Relaxed structures: amorphous SiO2/HfO2 with an oxide layer of 75% Mg and 25% U

Each slab has the added oxide between SiO2 below and HfO2 above. Learned potentials melted, quenched and relaxed it. DFT then relaxed only its middle, for up to 12 steps.

A slab (Hf24Mg6O108Si24U2), relaxed in r2SCAN:
164
Lattice="10.5 0 0 0 10.5 0 0 0 29" pbc="T T F"
O 8.34 2.939 5.357
O 9.342 5.638 5.596
O 2.795 9.296 5.787
O 4.373 0.968 5.945
O 0.24 7.899 5.92
O 0.444 3.66 5.955
Si 9.357 4.074 6.043
O 2.63 5.498 6.061
O 7.881 7.636 6.317
O 5.598 9.187 6.367
O 5.832 3.13 6.485
Si 9.432 7.019 6.464
Si 4.148 9.952 6.492
O 2.979 3.093 6.561
Si 1.805 4.212 6.686
O 5.072 6.774 6.654
Si 1.552 8.604 6.66
Si 4.413 2.364 6.793
Si 7.42 2.819 6.765
Si 6.339 7.835 6.931
Si 3.541 6.37 7.109
O 8.438 3.956 7.441
O 2.469 7.542 7.524
O 0.802 9.751 7.523
O 7.462 1.465 7.698
O 9.897 6.681 8.004
O 1.189 4.68 8.143
O 3.784 10.035 8.085
O 4.423 2.023 8.381
O 3.766 5.393 8.384
O 6.7 7.83 8.509
O 9.77 1.144 8.749
Si 0.62 0.262 8.762
O 1.883 1.278 8.763
Si 3.447 0.871 8.946
Si 0.252 5.694 9.004
Si 8.202 1.289 9.153
O 4.153 7.494 9.629
Si 3.169 6.165 9.742
O 1.541 6.44 9.795
Si 5.742 7.695 9.819
O 8.088 2.819 9.903
O 9.962 4.715 9.956
O 0.488 9.674 10.018
O 7.78 0.352 10.361
O 3.766 0.506 10.488
O 6.589 6.571 10.573
O 5.727 9.086 10.699
Si 8.959 3.822 10.841
O 9.326 7.386 10.76
O 3.657 5.502 11.115
Si 10.276 8.714 11.168
Si 4.534 9.959 11.438
Si 7.975 6.634 11.453
O 8.177 5.019 11.666
O 9.766 2.808 11.852
Mg 7.356 9.556 11.914
O 9.325 9.643 12.015
Mg 9.154 1.013 12.147
O 0.995 8.23 12.145
O 3.513 8.938 12.135
O 5.422 0.197 12.546
O 2.502 3.761 12.611
O 7.521 7.654 12.632
O 5.011 3.091 13.123
Mg 0.648 3.36 13.125
U 3.897 4.83 13.09
Si 2.224 8.678 13.059
O 0.022 5.152 13.266
O 5.266 5.966 13.541
O 7.692 0.296 13.727
Hf 5.953 1.565 13.91
O 10.154 0.694 13.989
O 2.614 7.408 14.03
O 1.982 9.988 13.987
O 7.505 2.951 14.263
Mg 6.714 7.249 14.353
Si 9.793 5.66 14.55
O 1.635 2.16 14.557
O 8.179 5.925 14.641
Si 1.123 0.643 14.748
Si 8.862 0.073 14.879
O 0.255 6.893 15.132
O 2.467 5.121 15.182
Si 1.906 6.627 15.274
O 9.201 9.084 15.395
O 5.11 1.282 15.601
O 9.819 4.487 15.717
U 7.583 4.075 15.827
O 5.8 8.195 15.776
O 5.601 4.256 15.867
Mg 2.181 3.351 15.985
O 8.685 1.146 16.078
O 0.869 0.234 16.304
O 1.974 7.327 16.737
Hf 10.435 8.341 16.935
O 7.303 5.392 17.267
O 0.921 3.002 17.446
O 3.583 3.11 17.424
Hf 5.13 8.505 17.495
O 3.65 10.054 17.472
Hf 4.824 1.28 17.564
Hf 10.058 1.399 17.626
O 8.865 3.165 17.592
O 9.559 6.747 17.644
O 4.29 6.548 17.746
Mg 10.274 4.724 17.764
O 9.48 9.878 17.915
O 6.159 2.783 18.042
Hf 5.11 4.692 17.988
O 6.204 10.412 18.095
O 6.731 8.026 18.624
O 1.259 8.476 18.73
O 1.452 5.081 18.798
Hf 2.529 6.778 18.861
Hf 2.289 3.106 19.044
O 1.158 1.163 19.093
Hf 8.004 6.515 19.057
Hf 7.886 9.818 19.096
Hf 2.434 10.082 19.124
Hf 7.713 3.263 19.206
O 8.697 1.325 19.436
O 3.762 1.361 19.479
O 6.489 4.955 19.465
O 3.799 4.617 19.552
O 9.116 4.78 19.568
O 3.753 8.378 19.566
O 8.96 8.213 19.712
O 2.59 3.046 21.219
O 7.842 3.045 21.209
O 2.592 6.544 21.22
O 7.843 6.545 21.209
O 2.59 10.047 21.22
O 7.841 10.046 21.209
O 5.116 3.041 21.414
O 10.369 3.042 21.409
O 5.117 6.54 21.412
O 10.37 6.543 21.407
O 5.116 10.041 21.414
O 10.368 10.041 21.41
Hf 4.003 1.292 21.706
Hf 9.255 1.291 21.694
Hf 4.003 4.79 21.706
Hf 9.255 4.792 21.694
Hf 4.005 8.291 21.704
Hf 9.256 8.291 21.694
Hf 1.338 3.041 22.802
Hf 6.592 3.04 22.796
Hf 1.338 6.54 22.801
Hf 6.592 6.54 22.795
Hf 1.338 10.04 22.802
Hf 6.592 10.04 22.796
O 0.192 1.291 23.222
O 2.633 1.294 23.178
O 5.446 1.29 23.227
O 7.885 1.294 23.166
O 0.191 4.792 23.223
O 2.632 4.791 23.177
O 5.445 4.791 23.227
O 7.885 4.793 23.164
O 0.191 8.29 23.224
O 2.633 8.293 23.176
O 5.445 8.29 23.227
O 7.884 8.292 23.163

A slab (Hf24Mg6O108Si24U2), relaxed in r2SCAN:
164
Lattice="10.5 0 0 0 10.5 0 0 0 28" pbc="T T F"
O 6.88 1.986 5.019
O 9.453 3.037 5.009
O 0.9 5.006 5.113
O 8.8 5.603 5.234
O 7.811 8.13 5.254
O 8.746 0.333 5.392
O 3.539 5.602 5.41
O 6.226 5.941 5.513
Si 8.409 1.913 5.595
Si 9.922 4.499 5.629
O 1.839 7.519 5.623
O 4.389 0.881 5.672
O 4.967 3.49 5.718
Si 5.539 1.998 5.942
Si 2.026 5.938 5.876
Si 7.684 6.596 5.856
O 10.185 8.838 5.942
O 2.057 10.131 5.924
Si 4.941 5.082 6.029
Si 8.664 9.329 6.003
Si 1.22 8.806 6.366
Si 3.386 0.126 6.713
O 8.416 2.32 7.166
O 10.035 4.465 7.258
O 3.985 9.291 7.399
O 5.978 1.661 7.488
O 1.813 5.718 7.477
O 7.998 6.759 7.47
O 8.048 9.364 7.523
O 4.933 5.23 7.632
O 3.024 1.074 7.956
O 1.264 8.725 7.987
O 1.68 3.224 8.055
Si 0.859 4.606 8.172
O 5.887 7.891 8.181
Si 7.259 2.281 8.282
Si 7.469 8.053 8.322
O 6.757 3.764 8.746
Si 4.512 8.521 8.7
Si 2.787 2.368 8.845
Si 5.243 4.334 8.934
O 4.153 3.154 9.043
O 3.675 7.233 9.249
Si 0.613 8.782 9.472
O 7.691 1.489 9.62
O 0.509 4.657 9.71
O 10.404 7.299 9.78
O 8.114 8.21 9.808
O 10.107 10.012 9.821
O 4.554 9.618 9.869
O 5.007 5.199 10.277
O 2.394 1.793 10.383
Si 4.117 6.513 10.622
O 1.735 8.869 10.649
O 8.747 3.617 10.759
Mg 3.031 10.283 10.764
Si 9.094 7.033 10.854
Si 7.628 2.456 10.986
Si 10.188 4.251 11.03
O 6.183 2.902 11.334
O 7.614 6.422 11.287
Hf 8.756 9.998 11.29
O 2.757 6.143 11.431
O 5.131 7.416 11.53
O 10.009 5.736 11.666
Mg 1.096 7.279 11.668
O 0.556 3.13 11.84
Si 1.978 2.325 11.949
O 8.229 1.368 12.025
O 9.579 8.129 12.002
Si 6.643 7.483 12.072
O 7.174 9.031 12.172
O 3.083 3.352 12.525
Mg 5.054 3.624 12.595
O 1.879 0.895 12.738
O 9.626 10.256 13.178
O 4.633 5.505 13.307
U 2.762 5.523 13.627
O 6.963 7.04 13.646
O 1.68 7.121 13.581
Mg 8.739 1.453 13.894
Mg 8.644 8.517 13.882
O 1.038 4.571 14.18
O 4.632 8.296 14.218
Hf 0.795 0.017 14.407
O 5.59 3.209 14.361
O 8.32 3.431 14.501
O 10.466 1.71 14.967
Si 6.879 2.973 15.173
U 5.651 7.308 15.31
O 7.378 1.403 15.408
Hf 10.224 3.775 15.371
O 9.954 9.111 15.397
O 3.542 5.649 15.65
O 7.541 8.62 15.734
O 1.999 9.767 15.75
O 9.241 5.359 16.05
Si 8.894 8.917 16.613
O 6.644 3.435 16.832
O 1.036 3.848 16.931
O 6.494 6.332 16.852
O 4.497 7.986 16.883
O 6.083 0.013 17.238
O 1.729 6.908 17.344
Hf 7.506 1.257 17.404
Hf 2.721 4.995 17.353
Hf 2.615 8.882 17.427
Hf 8.061 4.99 17.521
O 8.983 10.332 17.555
O 8.997 2.984 17.651
O 3.728 3.241 17.666
O 9.226 7.729 17.663
O 3.273 0.147 18.036
Hf 0.15 3.484 18.738
Hf 5.272 3.639 18.682
O 4.169 5.473 18.682
Hf 0.24 6.909 18.675
Hf 5.37 7.123 18.709
Hf 4.989 10.245 18.824
Mg 0.091 0.027 18.878
O 9.437 5.28 18.891
O 1.087 8.82 19
O 6.352 1.818 19.116
O 3.922 8.471 19.133
O 0.937 1.744 19.188
O 1.433 5.123 19.188
O 6.643 5.21 19.155
O 6.516 8.704 19.237
O 0.073 3.485 20.842
O 0.072 6.988 20.842
O 5.324 6.989 20.849
O 0.074 10.489 20.846
O 5.325 10.492 20.85
O 5.324 3.489 20.851
O 2.604 3.491 21.038
O 7.853 3.492 21.044
O 2.603 6.989 21.042
O 7.853 6.993 21.049
O 2.605 10.488 21.041
O 7.854 10.494 21.044
Hf 1.489 1.739 21.323
Hf 6.739 1.742 21.333
Hf 1.491 5.238 21.324
Hf 6.741 5.242 21.334
Hf 1.491 8.739 21.326
Hf 6.742 8.743 21.332
Hf 4.075 3.489 22.433
Hf 9.329 3.489 22.431
Hf 4.077 6.988 22.434
Hf 9.331 6.989 22.434
Hf 4.077 10.489 22.433
Hf 9.328 10.491 22.433
O 0.127 1.74 22.802
O 2.932 1.742 22.849
O 5.374 1.739 22.81
O 0.127 5.237 22.799
O 5.375 5.24 22.809
O 0.127 8.734 22.802
O 5.375 8.739 22.806
O 8.183 1.743 22.858
O 2.932 5.239 22.855
O 8.185 5.24 22.86
O 2.933 8.74 22.856
O 8.185 8.745 22.86

A slab (Hf24Mg6O108Si24U2), relaxed in r2SCAN:
164
Lattice="10.5 0 0 0 10.5 0 0 0 29" pbc="T T F"
O 8.882 0.385 5.147
O 0.942 1.291 5.24
O 3.593 0.827 5.374
O 0.524 9.231 5.369
O 6.196 0.616 5.459
O 0.556 6.672 5.601
Si 10.387 0.167 5.727
O 7.774 2.646 5.94
O 2.601 3.229 5.882
Si 7.65 1.052 5.993
Si 2.325 1.642 5.983
O 9.667 4.363 6.098
O 2.803 8.039 6.106
Si 1.197 8.036 6.222
O 5.389 7.23 6.289
Si 4.857 0.524 6.357
O 7.023 5.058 6.363
Si 8.195 3.984 6.719
O 4.294 5.002 6.694
Si 0.125 5.529 6.668
Si 5.708 5.776 6.95
Si 4.173 8.086 6.966
Si 2.924 4.26 7.097
O 4.696 9.592 7.059
O 10.269 0.291 7.337
O 1.544 5.079 7.328
O 7.701 0.554 7.545
O 2.305 1.253 7.586
O 4.858 1.587 7.615
O 9.619 6.216 7.761
O 0.794 8.129 7.819
O 8.791 8.791 8.241
Si 8.999 10.402 8.247
O 8.339 3.732 8.316
Si 3.509 1.893 8.493
O 3.242 3.494 8.502
O 5.988 5.991 8.538
O 3.883 7.493 8.46
Si 9.894 7.629 8.498
Si 4.996 6.83 9.538
O 8.822 0.459 9.781
Si 8.697 3.965 9.867
O 3.571 1.221 9.952
O 10.261 7.404 10.049
O 10.305 3.828 10.097
O 5.937 7.792 10.419
O 8.442 5.405 10.531
O 4.227 5.804 10.517
O 6.13 0.826 10.602
O 7.909 2.798 10.675
Si 7.774 1.213 10.805
O 4.8 3.242 10.911
Si 4.726 1.645 11.044
O 2.204 4.249 10.992
Mg 0.964 2.779 11.291
Si 3.772 4.489 11.35
U 0.252 5.803 11.333
Mg 6.097 9.311 11.581
Mg 7.521 6.746 11.664
O 7.977 0.692 12.29
O 0.576 1.307 12.395
O 1.86 6.713 12.439
O 4.287 1.124 12.486
O 9.594 6.559 12.538
O 7.596 8.518 12.62
O 0.198 4.197 12.73
O 3.929 4.532 12.943
O 2.569 9.68 12.923
O 6.446 6.035 13.073
O 5.123 9.288 13.253
O 10.336 9.121 13.481
Si 3.962 10.368 13.517
Hf 8.513 9.898 13.685
Si 1.35 9.366 13.939
Si 0.549 1.415 13.966
Si 2.412 6.692 13.964
Mg 6.256 7.889 14.204
Si 0.672 4.177 14.281
Hf 5.327 5.121 14.292
O 1.4 2.747 14.45
O 3.936 6.7 14.407
O 9.527 1.375 14.61
O 1.525 5.496 14.693
O 1.256 0.221 14.846
O 1.874 8.056 14.8
O 3.796 0.371 15.03
O 7.279 9.477 15.196
O 5.881 3.366 15.251
O 9.923 4.232 15.3
O 6.212 6.385 15.673
Hf 9.468 2.488 16.394
Mg 0.026 5.796 16.437
Hf 2.844 1.146 16.763
O 3.537 3.185 16.813
O 7.898 1.167 16.98
O 0.901 1.92 17.011
O 8 3.879 16.98
Hf 2.866 7.985 17.012
O 3.656 5.983 17.097
Hf 6.536 9.767 17.137
O 5.114 0.965 17.218
U 6.08 2.827 17.201
O 1.115 7.158 17.233
O 4.895 8.478 17.157
O 1.312 4.57 17.326
O 2.082 9.822 17.303
Si 2.939 4.551 17.48
Hf 5.873 6.632 17.572
O 7.348 8.012 17.567
O 5.554 4.561 17.869
O 9.521 6.104 18.12
O 9.586 9.705 18.312
O 9.548 2.689 18.456
O 2.739 1.302 18.876
Hf 8.615 4.539 18.946
Mg 8.769 7.896 18.939
Hf 8.691 0.84 19.007
O 2.709 7.926 19.029
Hf 1.073 2.712 19.118
O 2.829 4.435 19.109
Hf 0.999 9.646 19.119
O 6.967 10.139 19.119
O 6.999 2.666 19.156
O 7.092 6.041 19.232
Hf 1.007 6.256 19.152
O 0.206 0.951 19.743
O 0.1 4.492 19.763
O 0.166 7.922 19.774
O 4.621 6.293 20.318
O 4.599 2.769 20.425
O 4.567 9.76 20.398
O 7.979 8.061 20.837
Hf 3.615 1.029 20.896
O 8.037 1.032 20.9
O 8.014 4.407 20.884
O 2.107 9.768 20.918
O 2.115 2.754 20.959
Hf 3.678 4.524 20.998
O 2.153 6.237 20.968
Hf 3.628 8.02 20.953
Hf 6.523 2.761 21.232
Hf 6.522 6.264 21.231
Hf 6.523 9.762 21.235
O 5.634 4.512 21.85
O 5.633 1.012 21.857
O 10.108 2.752 21.888
O 10.107 6.258 21.891
O 5.632 8.012 21.858
O 10.107 9.756 21.9
Hf 9.045 1.01 22.604
Hf 9.047 4.51 22.591
Hf 9.045 8.01 22.6
O 2.685 1.008 22.777
Hf 1.359 2.757 22.825
O 2.687 4.512 22.776
Hf 1.36 6.259 22.826
O 2.689 8.01 22.788
Hf 1.36 9.756 22.83
O 7.829 6.254 22.947
O 7.831 2.76 22.951
O 7.828 9.756 22.957
O 0.319 1.01 23.673
O 0.32 4.505 23.664
O 0.319 8.005 23.672

A slab (Hf24Mg6O108Si24U2), relaxed in r2SCAN:
164
Lattice="10.5 0 0 0 10.5 0 0 0 29" pbc="T T F"
O 8.595 2.858 5.359
O 0.786 3.398 5.535
O 10.207 0.818 5.623
O 5.875 2.416 5.68
O 2.65 5.409 5.697
O 3.262 2.797 5.833
O 3.583 8.041 5.907
O 1.741 9.798 5.899
Si 10.053 2.413 5.961
O 4.184 0.282 6.119
Si 2.167 3.931 6.238
Si 7.246 3.088 6.26
O 9.866 8.601 6.317
Si 4.482 1.883 6.364
Si 0.245 10.005 6.433
O 7.181 4.684 6.542
O 5.073 6.066 6.471
Si 3.532 6.531 6.511
O 7.477 7.368 6.508
Si 3.209 9.513 6.494
Si 6.567 6.095 7.045
Si 8.673 8.107 7.341
O 10.048 2.59 7.571
O 7.49 2.323 7.669
O 2.063 4.099 7.872
O 4.572 2.184 7.953
O 2.935 6.519 8.031
O 0.291 10.341 8.023
O 3.147 9.309 8.097
O 8.343 9.506 8.136
Si 8.811 2.454 8.591
O 8.938 7.068 8.61
O 6.499 6.269 8.666
Si 2.335 5.307 8.943
Si 9.527 10.202 9.033
Si 4.86 1.488 9.434
O 5.823 0.167 9.524
O 9.021 1.164 9.514
O 8.84 3.788 9.491
Si 7.666 6.859 9.609
O 1.006 5.863 9.669
Si 3.102 9.708 9.671
O 3.418 0.808 9.875
O 3.272 4.587 10.056
O 7.202 8.277 10.226
O 1.736 9.32 10.409
O 9.706 9.36 10.357
O 4.201 8.822 10.507
O 5.517 2.462 10.617
O 7.972 5.86 10.816
Si 8.719 4.438 10.952
Si 0.742 6.001 11.266
Si 0.444 9.038 11.331
U 5.969 9.474 11.321
Si 3.341 4.75 11.673
O 10.149 4.824 11.652
O 0.24 7.468 11.662
O 7.099 0.71 11.784
O 7.833 3.399 11.829
Si 6.584 2.268 11.893
O 4.846 5.268 11.935
O 2.167 5.836 12.01
O 6.023 7.605 12.477
O 2.969 3.474 12.59
O 0.346 9.992 12.604
Si 5.541 6.141 13.099
O 5.083 10.083 13.069
O 6.09 2.623 13.383
O 7.007 5.598 13.59
O 8.84 1.96 13.903
Hf 10.416 0.867 13.961
Mg 7.605 7.439 14.037
Si 2.37 3.366 14.127
O 9.465 7.179 14.137
O 1.44 2.051 14.19
O 4.506 6.257 14.336
Hf 7.628 3.748 14.403
O 1.581 4.726 14.552
O 1.589 7.529 14.644
Si 5.433 9.838 14.711
O 6.418 8.605 14.885
Mg 3.462 7.819 15.034
O 3.567 3.26 15.198
U 0.293 6.289 15.235
O 9.361 4.763 15.311
O 6.188 0.593 15.386
Mg 5.244 2.283 15.411
O 3.966 9.694 15.407
O 6 4.125 15.517
O 9.759 10.398 15.532
Mg 8.06 0.914 15.752
O 7.974 2.779 16.154
Hf 4.352 5.019 16.235
O 3.523 6.814 16.653
O 10.251 7.815 16.795
Mg 3.25 0.147 17.253
Hf 9.267 3.684 17.3
O 4.938 1.777 17.391
O 0.05 2.194 17.538
Hf 10.018 9.799 17.482
O 0.413 5.219 17.618
O 8.166 0.431 17.698
O 8.184 5.349 17.723
O 1.378 10.402 17.71
O 5.531 5.58 17.754
O 3.356 4.018 17.909
Mg 6.01 10.294 17.867
O 6.457 8.326 17.999
O 4.225 9.439 18.293
Hf 9.537 6.707 18.439
Hf 4.451 7.488 18.351
Si 4.221 2.739 18.532
O 9.048 8.623 18.822
O 3.067 1.685 18.989
O 8.07 3.15 19.037
Hf 1.097 1.577 19.079
Hf 6.749 5.034 19.216
O 2.965 6.592 19.316
Hf 1.707 5.174 19.355
O 10.088 0.323 19.642
Hf 8.194 1.229 19.595
O 5.296 3.352 19.641
O 8.064 6.484 19.849
Hf 7.258 8.323 19.759
O 0.69 3.37 19.89
O 0.334 6.532 19.893
O 6.72 10.393 19.852
O 5.644 6.832 19.957
O 3.87 1.532 21.535
O 9.121 1.538 21.529
O 3.867 5.036 21.532
O 9.115 5.037 21.53
O 3.869 8.536 21.535
O 9.118 8.529 21.532
O 1.146 1.531 21.731
O 6.398 1.532 21.721
O 1.144 5.032 21.735
O 6.394 5.032 21.723
O 1.146 8.526 21.733
O 6.396 8.533 21.723
Hf 0.032 3.281 22.016
Hf 5.28 3.281 22.013
Hf 0.03 6.779 22.022
Hf 5.28 6.782 22.012
Hf 0.033 10.279 22.016
Hf 5.279 10.283 22.017
Hf 2.617 1.529 23.12
Hf 7.867 1.532 23.112
Hf 2.618 5.03 23.121
Hf 7.864 5.031 23.114
Hf 2.617 8.528 23.122
Hf 7.865 8.531 23.114
O 1.469 3.28 23.547
O 3.91 3.281 23.486
O 6.717 3.282 23.54
O 9.158 3.284 23.485
O 3.913 6.782 23.489
O 6.718 6.782 23.538
O 9.159 6.781 23.494
O 1.469 10.278 23.545
O 3.911 10.284 23.492
O 6.719 10.282 23.54
O 9.159 10.285 23.483
O 1.471 6.779 23.553

A slab (Hf24Mg6O108Si24U2), relaxed in r2SCAN:
164
Lattice="10.5 0 0 0 10.5 0 0 0 29" pbc="T T F"
O 2.804 2.815 5.484
O 8.186 3.61 5.465
O 5.684 2.677 5.632
O 4.209 0.537 5.695
O 9.304 6.249 5.722
O 7.726 0.898 5.849
O 0.268 4.088 5.805
O 0.856 7.983 5.907
Si 4.201 2.12 6.057
Si 7.235 2.443 6.14
Si 9.264 4.665 6.139
O 8.827 8.846 6.148
O 6.186 9.282 6.128
O 3.549 8.567 6.215
Si 1.425 3.113 6.376
Si 9.853 7.605 6.458
Si 4.667 9.713 6.516
Si 7.643 9.903 6.541
O 0.707 1.694 6.77
Si 2.077 8.446 6.89
O 1.689 9.894 7.495
O 4.124 2.274 7.663
O 8.797 4.752 7.693
O 7.365 2.613 7.762
O 1.978 3.761 7.761
Si 0.971 0.713 8.052
O 2.145 7.383 8.123
O 10.065 7.369 8.084
O 4.688 10.034 8.104
O 7.71 10.076 8.152
Si 2.926 2.761 8.63
Si 7.881 3.848 8.68
O 10.11 0.345 8.815
O 1.993 1.491 9.06
Si 0.854 7.152 9.088
Si 8.723 10.293 9.405
O 6.778 4.788 9.47
O 5.258 7.909 9.603
Si 4.796 9.422 9.597
O 0.66 5.697 9.742
O 8.751 3.146 9.887
O 3.522 3.468 9.903
O 1.113 8.178 10.276
O 8.966 8.875 10.338
O 3.305 9.739 10.299
O 5.993 10.173 10.427
Mg 6.878 8.291 10.623
O 8.681 0.563 10.915
Si 1.984 9.282 11.042
Si 6.484 5.066 11.068
Si 0.904 5.302 11.298
Si 3.569 3.951 11.446
O 0.751 10.318 11.368
Si 8.981 3.475 11.475
O 0.009 3.994 11.644
O 5.107 4.473 11.597
O 2.478 5.172 11.575
O 6.431 6.614 11.61
Si 9.676 9.893 11.593
O 7.83 4.567 11.827
O 0.323 6.525 12.203
Mg 6.184 0.058 12.286
O 3.215 2.877 12.516
O 2.413 8.603 12.506
O 8.757 2.399 12.674
O 6.912 8.744 12.704
O 4.389 10.322 13.017
O 6.136 1.879 13.087
Si 6.246 7.335 13.12
O 9.649 9.356 13.125
Si 3.687 8.992 13.496
Mg 4.171 1.705 13.57
O 4.7 7.721 13.634
Si 7.529 2.253 13.774
U 0.523 7.624 13.918
O 6.747 6.276 14.213
O 9.413 6.575 14.477
O 1.737 6.502 14.671
O 7.96 1.066 14.802
O 2.591 1.469 14.823
O 7.578 3.588 14.754
O 2.917 9.273 14.917
Mg 9.259 10.147 15.208
Mg 1.099 2.563 15.426
Hf 8.146 5.429 15.441
Si 3.067 0.229 15.728
O 0.079 8.616 15.723
O 10.362 1.129 15.921
O 9.939 4.121 15.879
O 4.666 0.457 15.973
Mg 8.761 2.433 16.053
O 7.31 7.96 16.071
U 5.683 7.975 16.9
O 2.278 0.173 17.14
O 6.79 5.63 17.082
O 6.756 2.689 17.411
O 1.413 2.874 17.367
O 9.188 6.134 17.397
O 4.089 8.768 17.478
O 9.154 9.771 17.486
O 6.477 9.862 17.522
O 4.166 2.792 17.563
O 4.266 6.06 17.576
Hf 10.318 7.913 17.621
Hf 5.438 1.136 17.724
Hf 0.194 0.763 17.914
O 9.459 2.557 17.912
Hf 5.386 4.376 17.926
Hf 0.105 4.462 17.857
O 1.215 6.416 17.871
O 0.951 9.155 18.639
O 6.673 7.759 18.871
Hf 2.659 2.693 19.003
Hf 7.901 6.119 19.043
Hf 2.787 9.734 19.049
Hf 2.84 6.09 19.053
Hf 7.861 9.691 19.066
Hf 7.94 2.628 19.176
O 4.123 0.841 19.344
O 6.783 0.97 19.346
O 1.579 4.398 19.328
O 1.557 1.06 19.413
O 6.751 4.407 19.402
O 9.301 4.514 19.502
O 9.176 7.857 19.452
O 9.277 0.764 19.585
O 4.079 4.413 19.557
O 3.542 7.9 19.655
O 2.841 2.648 21.207
O 8.092 2.656 21.21
O 2.846 6.154 21.206
O 8.095 6.153 21.211
O 2.845 9.66 21.21
O 8.096 9.653 21.21
O 0.12 2.654 21.406
O 5.37 2.652 21.404
O 0.122 6.152 21.4
O 5.372 6.154 21.407
O 0.122 9.653 21.408
O 5.374 9.654 21.401
Hf 4.255 0.902 21.694
Hf 9.508 0.903 21.694
Hf 4.259 4.403 21.69
Hf 9.506 4.403 21.694
Hf 4.26 7.905 21.692
Hf 9.508 7.902 21.694
Hf 1.593 2.652 22.793
Hf 6.841 2.652 22.794
Hf 1.594 6.151 22.789
Hf 6.845 6.152 22.797
Hf 1.594 9.653 22.795
Hf 6.843 9.653 22.794
O 0.445 0.904 23.221
O 2.887 0.904 23.169
O 5.694 0.902 23.22
O 8.135 0.905 23.165
O 0.447 4.406 23.219
O 2.888 4.402 23.16
O 5.696 4.403 23.218
O 8.137 4.405 23.169
O 0.447 7.9 23.22
O 2.888 7.905 23.161
O 5.697 7.907 23.222
O 8.138 7.903 23.167

A slab (Hf24Mg6O108Si24U2), relaxed in r2SCAN:
164
Lattice="10.5 0 0 0 10.5 0 0 0 29" pbc="T T F"
O 7.322 1.73 5.427
O 6.641 9.567 5.507
O 9.236 10.458 5.535
O 7.77 4.581 5.745
O 7.495 7.1 5.693
O 0.609 8.67 5.652
O 1.306 0.767 5.895
Si 7.697 0.242 5.979
O 10.034 6.24 5.958
O 4.83 7.526 6.094
O 2.22 6.694 6.152
Si 6.352 8.117 6.239
Si 0.179 10.134 6.19
Si 7.357 3.101 6.333
Si 8.454 5.959 6.335
O 3.028 2.708 6.366
O 4.219 4.967 6.455
Si 0.727 7.261 6.452
Si 3.73 6.478 6.719
O 5.844 3.1 6.951
Si 1.938 1.7 7.067
Si 4.263 3.494 7.122
O 8.655 2.882 7.262
O 7.672 0.173 7.613
O 6.643 8.289 7.822
O 0.143 10.117 7.82
O 0.671 2.4 7.868
O 8.443 6.073 7.968
O 0.541 7.594 8.053
O 2.887 0.908 8.154
O 3.634 6.554 8.316
Si 9.725 2.888 8.449
Si 7.491 9.409 8.622
O 3.903 3.24 8.714
Si 0.024 8.908 8.901
O 10.012 4.357 9.084
O 8.92 8.83 9.158
Si 3.61 1.76 9.322
Si 9.144 5.707 9.403
O 9.046 2.048 9.714
O 4.948 1.119 9.903
Si 3.859 6.308 9.898
O 6.641 9.663 9.922
O 5.292 5.544 9.962
O 0.922 9.328 10.15
O 2.443 1.859 10.39
O 6.785 3.35 10.359
O 7.905 5.586 10.439
O 10.081 6.696 10.361
O 3.945 7.761 10.588
O 2.788 5.326 10.674
Si 6.486 4.887 10.762
Si 5.894 0.218 10.855
Si 7.969 2.364 10.912
O 7.122 1.098 11.477
Si 1.113 9.62 11.721
Si 2.091 1.879 11.934
O 5.044 9.865 11.891
Si 10.271 6.908 11.983
Si 4.049 8.583 12.016
O 0.876 0.708 12.123
O 1.291 3.355 12.09
Si 2.112 4.832 12.095
O 8.754 3.069 12.178
O 2.557 9.224 12.213
O 6.245 5.054 12.384
O 1.033 6.011 12.434
O 0.004 8.546 12.385
O 3.281 1.689 12.917
O 9.013 6.556 12.921
O 4.451 7.637 13.185
O 3.193 4.623 13.26
Mg 10.29 2.265 13.606
U 8.086 4.671 13.58
Mg 4.674 5.873 13.615
O 9.187 0.564 13.854
Mg 9.647 9.18 14.212
Mg 3.157 2.843 14.41
O 9.773 4.199 14.424
O 6.969 3.104 14.493
O 6.277 0.003 14.634
O 1.276 2.374 15.012
O 7.117 5.591 14.98
O 0.825 9.075 15.227
U 7.658 0.917 15.266
O 4.502 5.553 15.533
O 9.034 2.044 15.922
O 4.481 2.682 15.874
Mg 0.765 4.203 15.931
O 1.431 6.253 15.914
O 8.591 9.431 15.892
Mg 1.1 0.674 16.02
Hf 5.887 4.127 16.018
Si 1.171 7.841 16.217
O 2.63 8.127 16.898
Hf 3.393 6.024 17.137
O 2.389 4.097 17.292
O 7.276 3.616 17.382
O 2.505 0.665 17.472
O 0.051 7.977 17.463
O 10.272 3.96 17.644
O 5.019 0.597 17.721
O 10.364 0.647 17.677
O 7.775 0.722 17.689
O 4.852 4.394 17.823
O 4.813 7.599 17.799
Hf 3.746 2.437 17.854
Hf 9.036 9.512 17.852
Hf 8.925 2.479 18.072
Hf 3.802 9.451 18.052
O 7.388 5.941 18.913
O 2.238 6.106 18.892
O 7.435 9.109 18.967
Hf 1.087 4.261 19.111
Hf 6.358 0.683 19.234
Hf 1.172 0.703 19.256
O 2.245 2.472 19.298
Hf 6.352 4.266 19.258
Hf 6.197 7.444 19.278
Hf 0.948 7.597 19.339
O 2.252 9.351 19.335
O 4.973 2.37 19.572
O 7.529 2.439 19.577
O 10.247 2.349 19.703
O 10.191 9.401 19.677
O 4.987 9.461 19.726
O 10.373 5.922 19.759
O 5.018 5.854 19.851
O 0.908 0.649 21.38
O 6.158 0.649 21.369
O 0.907 4.147 21.376
O 6.155 4.152 21.369
O 6.157 7.648 21.367
O 0.909 7.652 21.375
O 8.883 0.649 21.569
O 3.63 0.652 21.562
O 3.626 4.149 21.561
O 8.881 4.151 21.569
O 3.631 7.65 21.569
O 8.879 7.653 21.564
Hf 4.746 2.401 21.849
Hf 4.747 9.402 21.849
Hf 9.998 2.401 21.861
Hf 4.744 5.899 21.851
Hf 9.994 5.903 21.855
Hf 9.998 9.4 21.86
Hf 2.165 0.649 22.96
Hf 7.41 0.648 22.955
Hf 2.16 4.148 22.959
Hf 7.407 4.149 22.956
Hf 2.16 7.649 22.96
Hf 7.407 7.649 22.954
O 0.866 2.401 23.337
O 6.114 2.402 23.322
O 0.862 5.904 23.327
O 6.11 5.9 23.326
O 0.868 9.399 23.335
O 6.114 9.401 23.323
O 3.31 2.4 23.378
O 8.555 2.4 23.382
O 3.304 5.896 23.38
O 8.552 5.902 23.378
O 3.31 9.403 23.378
O 8.556 9.398 23.382
